Relaxed crystal structures

Ag2HgSiSeS3 (Cm), relaxed in r2SCAN+rVV10:
{"group": "Cm", "cell": {"a": 8.023, "b": 7.811, "c": 6.984, "beta": 124.14}, "sites": [["Ag", "4b", 0, 0.2181, 0], ["Hg", "2a", 0.4444, 0, 0.4917], ["Si", "2a", 0.9565, 0, 0.479], ["Se", "2a", 0.2998, 0, 0.7446], ["S", "2a", 0.8387, 0, 0.6855], ["S", "4b", 0.3671, 0.2822, 0.257]]}

AgAlSnS4 (I-4), relaxed in r2SCAN+rVV10:
{"group": "I-4", "cell": {"a": 5.719, "c": 10.085}, "sites": [["Ag", "2a", 0, 0, 0], ["Al", "2c", 0, 0.5, 0.25], ["Sn", "2b", 0, 0, 0.5], ["S", "8g", 0.2343, 0.2461, 0.3586]]}

AgAlSnS4 (Imma), relaxed in r2SCAN+rVV10:
{"group": "Imma", "cell": {"a": 7.537, "b": 7.255, "c": 10.441}, "sites": [["Ag", "4e", 0, 0.25, 0.1065], ["Al", "4b", 0, 0, 0.5], ["Sn", "4d", 0.25, 0.25, 0.75], ["S", "8h", 0, 0.9909, 0.2647], ["S", "8i", 0.2836, 0.25, 0.9933]]}

AgAlSnS4 (I-4), relaxed in r2SCANh:
{"group": "I-4", "cell": {"a": 5.786, "c": 10.091}, "sites": [["Ag", "2a", 0, 0, 0], ["Al", "2c", 0, 0.5, 0.25], ["Sn", "2b", 0, 0, 0.5], ["S", "8g", 0.2277, 0.2487, 0.3605]]}

AgAlSnS4 (Imma), relaxed in r2SCANh:
{"group": "Imma", "cell": {"a": 7.544, "b": 7.284, "c": 10.461}, "sites": [["Ag", "4e", 0, 0.25, 0.1073], ["Al", "4b", 0, 0, 0.5], ["Sn", "4d", 0.25, 0.25, 0.75], ["S", "8h", 0, 0.989, 0.265], ["S", "8i", 0.2842, 0.25, 0.9924]]}
